Relaxed structures from a DFT study of interstitial C in a stack of amorphous HfO2 between Ru(0001) electrodes

They can include metastable forms and reference structures, such as a clean host or a free molecule. Learned potentials proposed many of the starting structures, and made any amorphous part.

A periodic cell (CHf43O86Ru75), relaxed in r2SCAN:
205
Lattice="9.7515 0 0 0.3751 9.7442 0 0.8912 0.2495 27.3937" pbc="T T T"
Ru 9.464 0.223 0.036
Ru 7.564 2.18 0.038
Ru 5.751 4.068 0
Ru 8.302 4.698 0.038
Ru 9.07 7.294 0.008
Ru 2.319 0.869 0.052
Ru 0.397 2.729 0.104
Ru 3.829 0.388 2.049
Ru 6.441 1.039 2.032
Ru 4.566 2.995 2.03
Ru 2.702 4.965 1.979
Ru 5.307 5.619 1.992
Ru 7.934 6.234 2.025
Ru 0.823 6.881 2.018
Ru 3.452 7.536 1.997
Ru 6.081 8.191 1.994
Ru 8.685 8.827 2.05
Ru 9.065 1.682 2.123
Ru 1.945 2.342 2.133
Ru 7.203 3.626 2.111
Ru 9.831 4.302 2.1
Ru 1.582 9.487 2.058
Ru 9.441 0.153 4.194
Ru 2.338 0.807 4.203
Ru 4.951 1.467 4.186
Ru 7.564 2.101 4.21
Ru 0.442 2.778 4.207
Ru 3.081 3.457 4.197
Ru 5.677 4.097 4.151
Ru 8.332 4.729 4.204
Ru 1.229 5.384 4.186
Ru 3.819 6.015 4.181
Ru 6.441 6.672 4.177
Ru 9.086 7.317 4.188
Ru 1.954 7.959 4.195
Ru 4.576 8.615 4.163
Ru 7.193 9.263 4.183
Ru 6.455 1.026 6.344
Ru 9.068 1.671 6.347
Ru 1.95 2.318 6.282
Ru 4.583 2.997 6.332
Ru 7.16 3.629 6.287
Ru 9.826 4.292 6.335
Ru 7.955 6.21 6.312
Ru 3.449 7.522 6.332
Ru 6.041 8.171 6.299
Ru 8.71 8.821 6.342
Ru 1.567 9.478 6.333
Ru 3.812 0.354 6.351
Ru 2.706 4.927 6.379
Ru 5.327 5.577 6.367
Ru 0.823 6.875 6.36
Ru 0.512 2.759 8.316
Ru 2.34 0.806 8.43
Ru 7.531 2.119 8.425
Ru 3.105 3.336 8.378
Ru 5.679 4.09 8.395
Ru 8.331 4.589 8.393
Ru 1.211 5.39 8.449
Ru 6.483 6.655 8.387
Ru 9.032 7.293 8.396
Ru 1.947 8.008 8.372
Ru 4.537 8.573 8.434
Ru 7.176 9.247 8.389
Ru 9.454 0.119 8.482
Ru 4.943 1.454 8.463
Ru 3.842 5.999 8.503
C 6.463 1.007 9.74
O 1.694 2.328 10.04
O 7.724 7.181 10.294
O 8.741 3.592 10.361
O 1.254 5.381 10.625
O 9.283 0.243 10.831
O 3.709 5.983 10.797
Hf 2.127 7.376 10.933
Hf 8.9 5.573 10.977
O 6.571 0.915 11.062
Hf 5.677 6.461 11.064
Hf 4.386 0.372 11.201
Hf 2.787 3.947 11.173
Hf 9.733 2.146 11.272
O 6.959 5.064 11.633
Hf 8.187 8.809 11.563
O 3.99 2.284 11.66
O 9.928 7.456 11.691
O 5.947 8.379 11.729
O 2.986 9.152 11.708
O 1.247 3.321 12.311
O 3.533 4.378 12.969
O 9.186 5.035 12.965
O 5.301 6.299 13.132
O 7.966 7.222 13.15
O 2.269 7.109 13.158
O 4.501 0.39 13.345
O 9.184 1.879 13.318
O 7.656 9.614 13.41
O 6.227 3.232 13.714
Hf 7.216 4.923 13.72
Hf 4.375 2.578 13.764
Hf 10.042 6.763 13.771
Hf 2.808 9.388 13.827
O 2.249 1.653 13.925
Hf 6.179 8.138 13.9
Hf 0.827 3.063 14.349
Hf 3.599 5.98 14.343
O 10.453 8.867 14.393
O 1.482 5.114 14.593
O 4.249 8.079 14.677
Hf 8.412 0.711 14.833
O 8.615 4.013 15.247
O 6.709 6.285 15.164
O 4.237 4.328 15.316
O 4.366 1.703 15.7
O 9.543 6.715 15.804
O 6.442 8.786 15.87
O 2.652 9.581 15.912
O 9.865 1.691 15.986
O 7.283 1.641 16.205
O 2.588 6.857 16.178
O 1.929 3.228 16.269
O 8.857 9.039 16.479
Hf 4.644 9.56 16.48
Hf 1.109 8.424 16.562
Hf 1.328 5.214 16.677
Hf 7.577 7.165 16.738
Hf 4.024 3.255 16.98
Hf 7.96 3.457 17.043
O 5.939 3.654 17.695
O 5.331 6.603 17.663
Hf 0.995 2.021 17.836
O 3.071 4.879 17.847
O 7.84 5.448 17.828
Hf 7.449 0.367 17.948
O 9.924 4.029 17.947
O 5.489 0.752 17.98
O 1.008 6.767 18.084
O 3.879 8.864 18.172
O 1.068 9.705 18.188
O 3.013 1.89 18.269
Hf 3.352 6.893 18.372
O 8.515 2.039 18.481
O 7.481 8.19 18.505
Hf 6.021 5.28 18.976
Hf 4.326 0.831 19.652
Hf 9.613 5.564 19.729
O 4.312 6.109 20.037
O 2.436 7.623 20.049
O 8.637 9.813 20.061
O 7.351 6.209 20.22
Hf 1.032 9.069 20.212
O 1.563 4.865 20.316
O 10.414 1.639 20.419
O 8.455 4.004 20.355
O 5.545 8.805 20.419
O 9.519 7.492 20.46
O 6.16 1.494 20.614
O 5.62 4.13 20.639
Hf 7.475 8.173 20.693
Hf 8.348 2.051 20.803
O 3.201 9.776 20.786
O 3.617 2.503 20.883
Hf 3.253 4.592 21.294
Hf 4.025 7.819 21.387
Hf 7.033 5.066 21.958
Hf 2.026 1.486 22.072
Hf 5.339 2.449 22.224
O 5.896 6.881 22.181
O 1.242 9.326 22.221
O 7.326 3.071 22.44
O 2.967 6.268 22.419
O 8.902 5.69 22.454
O 8.863 1.3 22.738
O 2.038 3.477 22.709
O 7.725 8.604 22.748
O 4.775 4.268 22.921
O 3.991 1.171 22.993
O 4.079 8.358 23.375
Hf 9.451 9.131 23.575
O 6.966 5.347 24.076
O 10.388 7.409 24.064
Hf 6.193 7.473 24.128
O 1.727 1.295 24.152
Hf 2.658 6.91 24.302
Hf 8.004 2.244 24.353
O 6.002 2.365 24.398
Hf 9.138 5.798 24.398
O 9.373 3.696 24.466
Hf 3.549 0.249 24.745
Hf 1.659 3.264 24.729
Hf 5.347 4.295 24.94
O 4.607 6.293 25.034
O 1.619 5.336 25.066
O 8.485 0.445 25.187
O 7.951 7.361 25.188
O 3.584 3.449 25.293
O 5.689 9.092 25.255
O 2.616 8.597 25.395
Ru 2.009 5.586 27.308
Ru 4.705 6.276 27.273
Ru 7.416 6.932 27.278
Ru 5.493 8.922 27.333
Ru 8.144 9.588 27.33
Ru 5.851 1.775 27.356
Ru 3.882 3.634 27.375
Ru 2.821 8.285 27.39

A periodic cell (CHf43O86Ru75), relaxed in r2SCAN:
205
Lattice="9.7515 0 0 0.3751 9.7442 0 0.8912 0.2495 27.3937" pbc="T T T"
Ru 9.489 0.256 0.039
Ru 2.338 0.901 0.046
Ru 7.591 2.216 0.036
Ru 5.777 4.102 -0.002
Ru 8.327 4.732 0.042
Ru 9.097 7.329 0.01
Ru 1.953 8.065 -0.002
Ru 0.422 2.762 0.108
Ru 3.855 0.424 2.047
Ru 6.468 1.074 2.029
Ru 4.594 3.029 2.028
Ru 2.727 5.001 1.979
Ru 5.333 5.656 1.987
Ru 7.961 6.27 2.026
Ru 0.848 6.916 2.02
Ru 3.479 7.572 1.996
Ru 6.107 8.228 1.992
Ru 9.094 1.716 2.125
Ru 1.972 2.374 2.139
Ru 7.23 3.662 2.112
Ru 9.859 4.336 2.104
Ru 8.711 8.863 2.052
Ru 1.61 9.523 2.057
Ru 5.71 4.138 4.143
Ru 9.471 0.192 4.202
Ru 2.366 0.845 4.21
Ru 4.982 1.502 4.184
Ru 7.595 2.135 4.212
Ru 0.471 2.81 4.215
Ru 3.107 3.495 4.19
Ru 8.362 4.768 4.202
Ru 1.255 5.422 4.189
Ru 3.849 6.057 4.175
Ru 6.47 6.71 4.176
Ru 9.113 7.354 4.19
Ru 1.981 7.998 4.197
Ru 4.604 8.653 4.162
Ru 7.221 9.301 4.183
Ru 6.485 1.066 6.348
Ru 1.988 2.363 6.301
Ru 4.619 3.032 6.294
Ru 7.195 3.665 6.282
Ru 9.856 4.325 6.333
Ru 7.984 6.246 6.315
Ru 3.477 7.564 6.33
Ru 6.067 8.21 6.306
Ru 8.737 8.858 6.344
Ru 1.596 9.516 6.342
Ru 3.845 0.39 6.354
Ru 9.1 1.711 6.36
Ru 2.734 4.971 6.356
Ru 5.356 5.614 6.357
Ru 0.853 6.915 6.366
Ru 0.567 2.787 8.342
Ru 3.175 3.418 8.333
Ru 7.556 2.159 8.447
Ru 5.704 4.123 8.383
Ru 8.356 4.63 8.378
Ru 6.515 6.697 8.391
Ru 9.063 7.321 8.395
Ru 1.98 8.046 8.38
Ru 4.559 8.616 8.438
Ru 7.198 9.281 8.387
Ru 9.475 0.145 8.483
Ru 2.36 0.874 8.452
Ru 4.962 1.5 8.461
Ru 1.235 5.406 8.45
Ru 3.858 6.029 8.503
C 6.468 1.026 9.742
O 1.594 2.179 10.136
O 8.706 3.574 10.322
O 7.694 7.159 10.29
O 1.228 5.355 10.624
O 9.245 0.205 10.833
O 3.687 5.956 10.78
Hf 2.101 7.337 10.933
Hf 8.871 5.553 10.975
O 6.551 0.902 11.062
Hf 5.647 6.428 11.061
Hf 4.356 0.337 11.195
Hf 2.724 3.869 11.151
Hf 9.643 2.112 11.294
O 6.933 5.034 11.625
Hf 8.154 8.778 11.571
O 3.963 2.245 11.655
O 9.895 7.423 11.687
O 5.92 8.351 11.727
O 2.971 9.106 11.71
O 1.182 3.297 12.313
O 3.486 4.342 12.946
O 9.147 5.012 12.961
O 5.274 6.264 13.126
O 7.935 7.197 13.148
O 2.233 7.078 13.152
O 4.471 0.361 13.342
O 9.142 1.847 13.342
O 7.623 9.588 13.415
O 6.195 3.204 13.702
Hf 7.182 4.897 13.718
Hf 4.342 2.553 13.753
Hf 10.009 6.734 13.774
Hf 2.781 9.36 13.822
O 2.22 1.626 13.921
Hf 6.147 8.11 13.899
Hf 3.564 5.945 14.324
Hf 0.799 3.031 14.353
O 10.425 8.837 14.397
O 1.449 5.084 14.591
O 4.218 8.046 14.667
Hf 8.377 0.677 14.847
O 8.582 3.99 15.245
O 6.683 6.262 15.162
O 4.208 4.299 15.3
O 4.344 1.68 15.694
O 9.517 6.69 15.808
O 6.416 8.763 15.865
O 2.63 9.555 15.909
O 9.835 1.669 15.995
O 7.258 1.617 16.216
O 2.564 6.83 16.171
O 1.908 3.202 16.27
O 8.833 9.012 16.49
Hf 4.621 9.54 16.477
Hf 1.088 8.398 16.563
Hf 1.31 5.19 16.676
Hf 7.545 7.141 16.741
Hf 4.005 3.232 16.974
Hf 7.941 3.434 17.044
O 5.918 3.632 17.695
O 5.32 6.583 17.662
Hf 0.976 1.999 17.839
O 3.058 4.858 17.841
O 7.82 5.424 17.826
O 9.907 4.009 17.949
Hf 7.432 0.345 17.96
O 5.47 0.728 17.98
O 0.996 6.743 18.086
O 3.859 8.839 18.167
O 1.051 9.683 18.189
O 2.998 1.869 18.267
Hf 3.336 6.872 18.37
O 8.498 2.021 18.488
O 7.461 8.168 18.511
Hf 6.006 5.258 18.976
Hf 4.314 0.82 19.654
Hf 9.605 5.546 19.729
O 4.301 6.092 20.035
O 2.426 7.607 20.05
O 8.623 9.794 20.066
O 7.344 6.185 20.217
Hf 1.021 9.052 20.215
O 1.558 4.852 20.316
O 10.404 1.622 20.417
O 8.453 3.986 20.364
O 5.535 8.795 20.417
O 9.509 7.474 20.459
O 6.149 1.483 20.613
O 5.614 4.114 20.643
Hf 7.461 8.149 20.694
Hf 8.339 2.034 20.806
O 3.191 9.762 20.788
O 3.608 2.492 20.882
Hf 3.244 4.58 21.297
Hf 4.017 7.807 21.384
Hf 7.032 5.052 21.96
Hf 2.016 1.473 22.073
Hf 5.333 2.441 22.224
O 5.898 6.873 22.173
O 1.232 9.315 22.224
O 7.319 3.056 22.445
O 2.965 6.257 22.422
O 8.9 5.682 22.454
O 8.86 1.289 22.744
O 2.033 3.467 22.709
O 7.714 8.599 22.745
O 4.774 4.26 22.924
O 3.985 1.165 22.992
O 4.079 8.353 23.37
Hf 9.439 9.118 23.579
O 6.967 5.343 24.077
O 10.391 7.404 24.064
Hf 6.197 7.472 24.121
O 1.726 1.289 24.155
Hf 2.661 6.906 24.304
Hf 8.001 2.237 24.358
O 5.999 2.361 24.41
Hf 9.141 5.792 24.398
O 9.373 3.687 24.466
Hf 3.552 0.244 24.744
Hf 1.659 3.259 24.729
Hf 5.349 4.295 24.941
O 4.613 6.296 25.033
O 1.618 5.334 25.067
O 8.476 0.437 25.189
O 7.959 7.366 25.172
O 5.694 9.093 25.247
O 3.582 3.458 25.299
O 2.621 8.595 25.396
Ru 2.032 5.615 27.313
Ru 4.727 6.302 27.272
Ru 7.443 6.966 27.273
Ru 5.518 8.954 27.327
Ru 8.171 9.623 27.325
Ru 5.881 1.808 27.351
Ru 3.906 3.668 27.377

A periodic cell (CHf43O86Ru75), relaxed in r2SCAN:
205
Lattice="9.7515 0 0 0.3751 9.7442 0 0.8912 0.2495 27.3937" pbc="T T T"
Ru 9.466 0.34 0.02
Ru 2.306 0.978 0.03
Ru 7.577 2.303 0.029
Ru 5.757 4.185 0.001
Ru 8.31 4.819 0.049
Ru 9.077 7.408 0.01
Ru 0.408 2.847 0.106
Ru 3.835 0.503 2.031
Ru 6.447 1.153 2.018
Ru 4.577 3.119 2.013
Ru 2.702 5.089 1.979
Ru 5.324 5.742 1.995
Ru 7.941 6.361 2.032
Ru 0.829 7.004 2.013
Ru 3.466 7.664 1.982
Ru 6.089 8.319 1.98
Ru 8.692 8.955 2.042
Ru 1.581 9.607 2.04
Ru 9.08 1.798 2.106
Ru 1.95 2.462 2.13
Ru 7.208 3.755 2.117
Ru 9.835 4.425 2.105
Ru 3.831 6.161 4.136
Ru 9.442 0.285 4.212
Ru 2.338 0.941 4.175
Ru 4.963 1.592 4.161
Ru 7.579 2.222 4.178
Ru 0.451 2.894 4.207
Ru 3.079 3.59 4.164
Ru 5.693 4.239 4.154
Ru 8.338 4.864 4.198
Ru 1.231 5.52 4.184
Ru 6.447 6.813 4.177
Ru 9.091 7.458 4.193
Ru 1.961 8.098 4.19
Ru 4.591 8.75 4.177
Ru 7.198 9.394 4.192
Ru 4.592 3.121 6.22
Ru 3.809 0.503 6.338
Ru 1.953 2.457 6.304
Ru 7.182 3.749 6.289
Ru 9.844 4.421 6.319
Ru 2.714 5.106 6.317
Ru 5.328 5.736 6.346
Ru 7.965 6.348 6.324
Ru 3.456 7.672 6.326
Ru 1.557 9.61 6.338
Ru 6.456 1.174 6.352
Ru 9.08 1.806 6.363
Ru 0.826 7.024 6.366
Ru 6.06 8.333 6.354
Ru 8.684 8.963 6.38
Ru 3.066 3.599 8.289
Ru 8.339 4.782 8.341
Ru 2.286 0.934 8.414
Ru 4.941 1.583 8.386
Ru 7.593 2.264 8.367
Ru 0.535 2.885 8.375
Ru 5.777 4.301 8.399
Ru 6.519 6.827 8.417
Ru 9.066 7.396 8.398
Ru 1.974 8.133 8.381
Ru 4.527 8.786 8.43
Ru 9.421 0.237 8.484
Ru 1.229 5.503 8.457
Ru 3.826 6.189 8.459
Ru 7.115 9.486 8.452
C 4.592 3.209 9.413
O 1.644 2.06 10.155
O 8.792 3.47 10.258
O 7.658 7.057 10.329
O 6.505 0.244 10.553
O 1.282 5.262 10.625
O 3.726 5.903 10.746
O 9.226 0.16 10.802
Hf 8.928 5.469 10.987
Hf 2.143 7.259 10.952
Hf 5.698 6.235 11.103
Hf 4.532 0.196 11.227
Hf 2.796 3.733 11.163
Hf 9.703 2.031 11.299
O 7.031 4.874 11.649
Hf 8.142 8.707 11.554
O 4.017 2.077 11.735
O 9.926 7.328 11.664
O 3.049 8.993 11.697
O 5.847 8.121 11.851
O 1.242 3.194 12.327
O 3.546 4.234 12.937
O 9.214 4.907 12.966
O 2.269 6.978 13.14
O 5.368 6.038 13.187
O 7.99 7.083 13.18
O 9.175 1.763 13.343
O 4.525 0.238 13.401
O 7.63 9.507 13.39
O 6.249 3.078 13.737
Hf 7.236 4.776 13.742
Hf 4.384 2.44 13.789
Hf 10.043 6.647 13.769
Hf 2.858 9.256 13.795
O 2.264 1.524 13.938
Hf 6.197 7.946 13.933
Hf 3.593 5.831 14.326
Hf 0.845 2.929 14.365
O 10.458 8.749 14.39
O 1.498 4.991 14.598
O 4.259 7.885 14.649
Hf 8.403 0.589 14.834
O 6.754 6.151 15.207
O 8.64 3.899 15.267
O 4.231 4.194 15.313
O 4.374 1.592 15.734
O 9.562 6.605 15.806
O 6.456 8.668 15.883
O 2.693 9.443 15.887
O 9.882 1.549 15.989
O 7.297 1.54 16.213
O 2.585 6.747 16.189
O 1.929 3.119 16.286
Hf 1.128 8.332 16.542
O 8.863 8.927 16.485
Hf 4.665 9.446 16.487
Hf 1.329 5.112 16.679
Hf 7.617 7.071 16.751
Hf 4.022 3.155 16.998
Hf 7.954 3.368 17.058
O 5.938 3.573 17.709
O 5.318 6.516 17.675
Hf 0.99 1.928 17.849
O 3.073 4.782 17.86
O 7.853 5.361 17.86
Hf 7.461 0.275 17.952
O 5.499 0.658 17.995
O 9.921 3.932 17.951
O 0.997 6.67 18.089
O 3.878 8.775 18.176
O 1.067 9.612 18.185
O 3.008 1.801 18.287
Hf 3.343 6.807 18.375
O 8.503 1.961 18.492
O 7.488 8.102 18.517
Hf 6.017 5.206 18.985
Hf 4.33 0.775 19.661
Hf 9.597 5.508 19.707
O 4.308 6.045 20.05
O 2.433 7.567 20.05
O 8.628 9.75 20.07
O 7.349 6.141 20.229
Hf 1.026 9.004 20.215
O 1.552 4.822 20.312
O 10.409 1.577 20.401
O 8.467 3.941 20.379
O 5.546 8.752 20.416
O 9.516 7.428 20.462
O 6.153 1.447 20.633
O 5.631 4.07 20.654
Hf 7.468 8.107 20.698
Hf 8.335 1.995 20.812
O 3.203 9.727 20.797
O 3.607 2.468 20.88
Hf 3.23 4.556 21.291
Hf 4.023 7.773 21.383
Hf 7.035 5.027 21.976
Hf 2.009 1.445 22.062
Hf 5.326 2.426 22.224
O 5.903 6.85 22.178
O 1.23 9.288 22.224
O 2.958 6.235 22.425
O 7.312 3.029 22.461
O 8.892 5.664 22.48
O 8.879 1.285 22.75
O 2.02 3.447 22.698
O 7.711 8.592 22.742
O 4.768 4.249 22.926
O 3.975 1.158 22.995
O 4.08 8.341 23.365
Hf 9.432 9.11 23.579
O 6.956 5.341 24.094
O 10.379 7.401 24.073
Hf 6.186 7.473 24.12
O 1.715 1.283 24.152
Hf 2.649 6.902 24.297
Hf 7.991 2.229 24.366
O 5.986 2.362 24.437
Hf 9.131 5.791 24.422
O 9.363 3.678 24.476
Hf 3.541 0.241 24.741
Hf 1.647 3.255 24.704
Hf 5.335 4.299 24.938
O 4.601 6.307 25.037
O 1.602 5.334 25.065
O 8.461 0.427 25.191
O 7.946 7.38 25.172
O 5.691 9.108 25.237
O 3.558 3.487 25.308
O 2.609 8.597 25.383
Ru 5.869 1.886 27.345
Ru 2.013 5.69 27.312
Ru 4.713 6.369 27.268
Ru 7.429 7.04 27.27
Ru 5.506 9.028 27.312
Ru 8.155 9.706 27.31
Ru 3.885 3.747 27.378
Ru 2.824 8.384 27.382

A periodic cell (CHf43O86Ru75), relaxed in r2SCAN:
205
Lattice="9.7515 0 0 0.3751 9.7442 0 0.8912 0.2495 27.3937" pbc="T T T"
Ru 9.531 0.37 0.011
Ru 2.365 1.007 0.015
Ru 7.632 2.33 0.009
Ru 8.367 4.851 0.036
Ru 9.14 7.443 0.001
Ru 0.462 2.872 0.1
Ru 3.9 0.543 2.009
Ru 6.505 1.195 1.996
Ru 4.638 3.149 2
Ru 2.769 5.116 1.968
Ru 5.38 5.767 1.975
Ru 8.006 6.391 2.018
Ru 0.885 7.033 2.013
Ru 3.53 7.693 1.972
Ru 6.153 8.35 1.966
Ru 8.757 8.989 2.029
Ru 1.644 9.644 2.036
Ru 9.137 1.829 2.099
Ru 2.012 2.494 2.123
Ru 7.271 3.784 2.097
Ru 9.895 4.452 2.095
Ru 5.032 1.628 4.148
Ru 5.752 4.271 4.141
Ru 3.895 6.194 4.136
Ru 6.515 6.839 4.132
Ru 4.662 8.785 4.146
Ru 9.512 0.315 4.201
Ru 2.404 0.976 4.16
Ru 7.64 2.258 4.184
Ru 0.514 2.928 4.195
Ru 3.146 3.63 4.158
Ru 8.403 4.899 4.181
Ru 1.297 5.548 4.156
Ru 9.155 7.489 4.18
Ru 2.027 8.134 4.163
Ru 7.267 9.429 4.164
Ru 3.893 0.561 6.302
Ru 6.524 1.2 6.33
Ru 9.144 1.84 6.338
Ru 2.031 2.513 6.29
Ru 4.653 3.163 6.256
Ru 7.249 3.788 6.265
Ru 9.899 4.45 6.296
Ru 2.781 5.127 6.317
Ru 5.39 5.769 6.34
Ru 8.033 6.385 6.316
Ru 0.903 7.051 6.347
Ru 3.531 7.702 6.258
Ru 6.158 8.35 6.313
Ru 1.637 9.652 6.342
Ru 8.759 8.999 6.359
Ru 0.605 2.915 8.348
Ru 3.215 3.612 8.29
Ru 5.756 4.256 8.342
Ru 8.395 4.826 8.318
Ru 2.373 1.057 8.396
Ru 5.033 1.712 8.354
Ru 7.606 2.326 8.366
Ru 1.243 5.487 8.442
Ru 6.608 6.827 8.39
Ru 9.182 7.424 8.371
Ru 1.977 8.179 8.374
Ru 4.693 8.89 8.356
Ru 7.195 9.498 8.422
Ru 9.49 0.264 8.472
Ru 3.929 6.132 8.518
C 3.591 7.898 9.51
O 1.568 2.064 10.152
O 8.706 3.471 10.24
O 7.503 7.031 10.377
O 6.338 0.16 10.519
O 1.189 5.233 10.607
O 9.1 0.166 10.798
O 3.659 5.65 10.936
Hf 8.827 5.474 10.989
Hf 2.11 7.131 11.044
Hf 2.726 3.674 11.168
Hf 5.596 6.194 11.15
Hf 4.356 0.112 11.264
Hf 9.615 2.028 11.281
Hf 8.034 8.698 11.545
O 4.035 2.088 11.607
O 6.934 4.827 11.647
O 9.837 7.313 11.659
O 2.836 9.049 11.794
O 5.704 8.078 11.908
O 1.153 3.178 12.322
O 3.417 4.117 13.025
O 9.133 4.882 12.965
O 2.185 6.899 13.143
O 5.298 5.966 13.225
O 7.905 7.043 13.161
O 9.108 1.742 13.342
O 4.43 0.258 13.368
O 7.554 9.469 13.406
O 6.194 3.03 13.741
Hf 4.329 2.394 13.774
Hf 7.163 4.734 13.751
Hf 9.95 6.619 13.78
Hf 2.742 9.259 13.839
O 2.204 1.522 13.95
Hf 6.134 7.893 13.965
Hf 3.523 5.782 14.35
Hf 0.782 2.921 14.364
O 10.404 8.718 14.405
O 1.412 4.972 14.625
O 4.177 7.877 14.628
Hf 8.333 0.581 14.836
O 6.711 6.139 15.211
O 8.563 3.879 15.268
O 4.223 4.204 15.356
O 4.32 1.574 15.728
O 9.499 6.589 15.826
O 6.379 8.642 15.896
O 2.619 9.435 15.941
O 9.819 1.546 15.986
O 7.239 1.523 16.224
O 2.538 6.722 16.198
O 1.89 3.099 16.291
O 8.801 8.915 16.489
Hf 4.603 9.438 16.508
Hf 1.059 8.299 16.568
Hf 1.286 5.086 16.702
Hf 7.55 7.052 16.773
Hf 3.986 3.135 17.006
Hf 7.913 3.348 17.069
O 5.899 3.544 17.73
O 5.289 6.496 17.677
Hf 0.95 1.902 17.844
O 3.034 4.759 17.877
O 7.809 5.338 17.86
Hf 7.417 0.262 17.967
O 5.453 0.648 17.999
O 9.881 3.908 17.963
O 0.959 6.65 18.106
O 3.847 8.749 18.199
O 1.009 9.589 18.197
O 2.967 1.771 18.29
Hf 3.306 6.786 18.387
O 8.471 1.938 18.497
O 7.445 8.09 18.533
Hf 5.985 5.185 18.992
Hf 4.299 0.767 19.674
Hf 9.574 5.491 19.745
O 4.284 6.036 20.054
O 2.401 7.549 20.064
O 8.596 9.734 20.083
O 7.324 6.121 20.229
Hf 0.996 8.992 20.23
O 1.534 4.807 20.329
O 10.383 1.564 20.41
O 8.432 3.92 20.38
O 5.52 8.75 20.427
O 9.485 7.418 20.475
O 6.131 1.44 20.634
O 5.6 4.056 20.663
Hf 7.436 8.087 20.707
Hf 8.313 1.974 20.821
O 3.174 9.713 20.806
O 3.587 2.454 20.884
Hf 3.217 4.541 21.302
Hf 3.999 7.763 21.387
Hf 7.013 5.01 21.977
Hf 1.988 1.433 22.072
Hf 5.313 2.414 22.229
O 5.895 6.843 22.173
O 1.208 9.282 22.235
O 2.957 6.219 22.437
O 7.296 3.014 22.47
O 8.887 5.644 22.451
O 2.017 3.436 22.705
O 7.685 8.592 22.74
O 8.856 1.264 22.759
O 4.778 4.244 22.932
O 3.964 1.151 22.997
O 4.07 8.335 23.364
Hf 9.408 9.086 23.591
O 10.393 7.386 24.043
O 6.967 5.342 24.09
Hf 6.198 7.475 24.112
O 1.712 1.277 24.162
Hf 2.658 6.895 24.308
Hf 7.989 2.221 24.375
Hf 9.144 5.781 24.395
O 5.984 2.355 24.462
O 9.366 3.669 24.459
Hf 3.542 0.234 24.744
Hf 1.648 3.248 24.716
Hf 5.348 4.3 24.941
O 4.619 6.313 25.038
O 1.595 5.331 25.06
O 7.979 7.396 25.129
O 8.457 0.417 25.196
O 5.701 9.109 25.224
O 3.561 3.514 25.303
O 2.606 8.596 25.389
Ru 7.489 7.069 27.247
Ru 5.926 1.921 27.306
Ru 2.063 5.713 27.303
Ru 4.763 6.4 27.26
Ru 5.562 9.056 27.302
Ru 8.213 9.737 27.296
Ru 3.931 3.778 27.366
Ru 6.714 4.472 27.375
Ru 2.874 8.409 27.384
